Relaxed structures: Fm-3m SnF3(111) on P63/mmc MoS2(0001)

2 cells of SnF3(111) on 8 of MoS2(0001), with [1-10] along [11-20]; the film is strained by +3.4% and +3.4% in the plane and −6.6% along its normal. The learned potential PET-MAD placed the film on the substrate, for up to three pairs of terminations. DFT then relaxed up to 6 Å on each side of the interface, with the rest of the substrate held and the rest of the film rigid, and the same atoms of each slab alone.

The interface (48 F, 32 Mo, 64 S and 16 Sn atoms), relaxed in r2SCAN+rVV10:
160
Lattice="6.3495 0 0 0 10.9977 0 0 0 56" pbc="T T F"
S 1.586 0.918 7.372
S 4.761 0.918 7.372
S 3.174 3.667 7.372
S 6.348 3.667 7.372
S 1.586 6.417 7.372
S 4.761 6.417 7.372
S 3.174 9.166 7.372
S 6.348 9.166 7.372
Mo 3.173 1.833 8.927
Mo 6.347 1.833 8.927
Mo 1.585 4.583 8.927
Mo 4.76 4.583 8.927
Mo 3.173 7.332 8.927
Mo 6.347 7.332 8.927
Mo 1.585 10.082 8.927
Mo 4.76 10.082 8.927
S 1.585 0.918 10.483
S 4.76 0.918 10.483
S 3.173 3.668 10.483
S 6.347 3.668 10.483
S 1.585 6.417 10.483
S 4.76 6.417 10.483
S 3.173 9.167 10.483
S 6.347 9.167 10.483
S 0 1.833 13.533
S 3.175 1.833 13.533
S 1.587 4.582 13.533
S 4.762 4.582 13.533
S 0 7.332 13.533
S 3.175 7.332 13.533
S 1.587 10.081 13.533
S 4.762 10.081 13.533
Mo 1.587 0.916 15.088
Mo 4.762 0.916 15.088
Mo 0 3.666 15.088
Mo 3.175 3.666 15.088
Mo 1.587 6.415 15.088
Mo 4.762 6.415 15.088
Mo 0 9.165 15.088
Mo 3.175 9.165 15.088
S 0 1.833 16.644
S 3.175 1.833 16.644
S 1.587 4.582 16.644
S 4.762 4.582 16.644
S 0 7.332 16.644
S 3.175 7.332 16.644
S 1.587 10.081 16.644
S 4.762 10.081 16.644
S 1.587 0.916 19.734
S 4.762 0.916 19.734
S 0 3.666 19.734
S 3.175 3.666 19.734
S 1.587 6.415 19.734
S 4.762 6.415 19.734
S 0 9.165 19.734
S 3.175 9.165 19.734
Mo 0 1.833 21.29
Mo 3.175 1.833 21.29
Mo 1.587 4.582 21.29
Mo 4.762 4.582 21.29
Mo 0 7.332 21.29
Mo 3.175 7.332 21.29
Mo 1.587 10.081 21.29
Mo 4.762 10.081 21.29
S 1.587 0.916 22.845
S 4.762 0.916 22.845
S 0 3.666 22.845
S 3.175 3.666 22.845
S 1.587 6.415 22.845
S 4.762 6.415 22.845
S 0 9.165 22.845
S 3.175 9.165 22.845
S 0.009 1.831 25.915
S 3.184 1.834 25.926
S 1.601 4.583 25.924
S 4.766 4.583 25.925
S 0.007 7.334 25.925
S 3.183 7.334 25.92
S 1.593 10.081 25.918
S 4.774 10.082 25.919
Mo 1.591 0.912 27.475
Mo 4.778 0.913 27.475
Mo 0.009 3.661 27.47
Mo 3.183 3.666 27.485
Mo 1.599 6.42 27.477
Mo 4.766 6.42 27.479
Mo 0.009 9.168 27.48
Mo 3.183 9.169 27.471
S 0.011 1.835 29.03
S 3.184 1.814 29.024
S 1.587 4.588 29.03
S 4.78 4.584 29.029
S 0.008 7.336 29.035
S 3.182 7.345 29.032
S 1.599 10.079 29.033
S 4.769 10.08 29.034
F 0.094 0.151 31.627
Sn 3.262 3.571 31.793
F 3.623 5.96 31.934
F 5.168 2.574 32.276
F 1.643 2.256 32.622
Sn 0.015 1.202 33.221
F 1.286 5.67 33.243
F 2.812 8.22 33.736
F 3.448 4.215 33.81
Sn 3.076 6.285 33.816
F 4.718 0.308 33.859
F 1.261 0 34.214
F 4.94 6.442 34.353
F 6.318 2.39 34.757
Sn 3.109 10.214 35.313
Sn 0.121 4.807 35.403
F 2.391 6.122 35.625
F 1.802 3.671 36.547
F 4.976 9.17 36.547
F 3.165 1.245 36.565
F 4.585 3.723 36.568
F 6.34 6.744 36.565
F 1.41 9.222 36.568
Sn 3.192 2.874 37.699
Sn 0.017 8.373 37.699
F 1.795 2.03 38.827
F 3.208 4.504 38.829
F 4.97 7.529 38.827
F 0.033 10.003 38.829
F 4.58 2.078 38.851
F 1.406 7.577 38.851
Sn 0.016 1.042 40.04
Sn 3.191 6.541 40.04
F 1.802 0.006 41.231
F 6.34 3.079 41.249
F 4.976 5.504 41.231
F 3.165 8.577 41.249
F 4.585 0.057 41.252
F 1.41 5.556 41.252
Sn 0.017 4.707 42.383
Sn 3.192 10.206 42.383
F 3.208 0.838 43.513
F 1.406 3.911 43.535
F 4.97 3.863 43.511
F 0.033 6.337 43.513
F 1.795 9.362 43.511
F 4.58 9.41 43.535
Sn 3.256 2.794 44.72
Sn 0.021 8.366 44.852
F 5.127 1.363 45.1
F 3.207 5.228 45.314
F 1.563 1.185 45.416
F 1.707 7.381 46.124
F 4.621 7.456 46.084
F 0.149 3.365 46.425
Sn 0.024 1.275 46.612
F 6.251 10.333 46.705
Sn 3.203 6.326 46.929
F 4.689 5.11 47.608
F 1.816 5.05 47.701
F 4.944 1.888 47.842
F 1.183 1.78 48.141
Sn 0.037 3.934 48.477
F 3.206 7.305 48.56

The strained slab of Fm-3m SnF3(111) alone (48 F and 16 Sn atoms), relaxed in r2SCAN+rVV10:
64
Lattice="6.3495 0 0 0 10.9977 0 0 0 30.24" pbc="T T F"
F 0.07 0.357 6.628
Sn 3.282 3.539 6.823
F 3.555 5.899 6.98
F 5.162 2.682 7.493
F 1.663 2.34 7.724
Sn 0.04 1.237 8.311
F 1.208 5.76 8.329
F 3.322 4.189 8.817
F 2.839 8.218 8.828
F 4.764 0.3 8.944
Sn 3.031 6.274 8.866
F 1.316 10.979 9.192
F 4.896 6.367 9.408
F 0.041 2.339 9.904
Sn 3.123 10.218 10.395
Sn 0.135 4.811 10.496
F 2.363 6.083 10.684
F 1.801 3.67 11.644
F 4.976 9.168 11.644
F 3.165 1.244 11.661
F 4.584 3.722 11.665
F 6.34 6.743 11.661
F 1.409 9.22 11.665
Sn 3.191 2.872 12.795
Sn 0.016 8.371 12.795
F 1.794 2.028 13.924
F 4.58 2.076 13.948
F 3.207 4.502 13.925
F 4.969 7.527 13.924
F 1.405 7.575 13.948
F 0.033 10.001 13.925
Sn 0.015 1.04 15.137
Sn 3.19 6.539 15.137
F 1.801 0.004 16.328
F 4.584 0.056 16.349
F 6.34 3.077 16.345
F 4.976 5.503 16.328
F 1.409 5.554 16.349
F 3.165 8.575 16.345
Sn 0.016 4.705 17.479
Sn 3.191 10.204 17.479
F 3.207 0.836 18.609
F 1.405 3.909 18.632
F 4.969 3.861 18.608
F 0.033 6.335 18.609
F 1.794 9.36 18.608
F 4.58 9.408 18.632
Sn 3.255 2.792 19.817
Sn 0.02 8.364 19.949
F 5.126 1.361 20.196
F 3.207 5.226 20.411
F 1.562 1.183 20.513
F 1.706 7.379 21.221
F 4.62 7.454 21.181
F 0.148 3.363 21.522
Sn 0.023 1.273 21.709
F 6.25 10.331 21.802
Sn 3.203 6.324 22.026
F 4.689 5.108 22.704
F 1.816 5.048 22.798
F 4.944 1.886 22.939
F 1.183 1.779 23.238
Sn 0.037 3.932 23.574
F 3.205 7.303 23.656
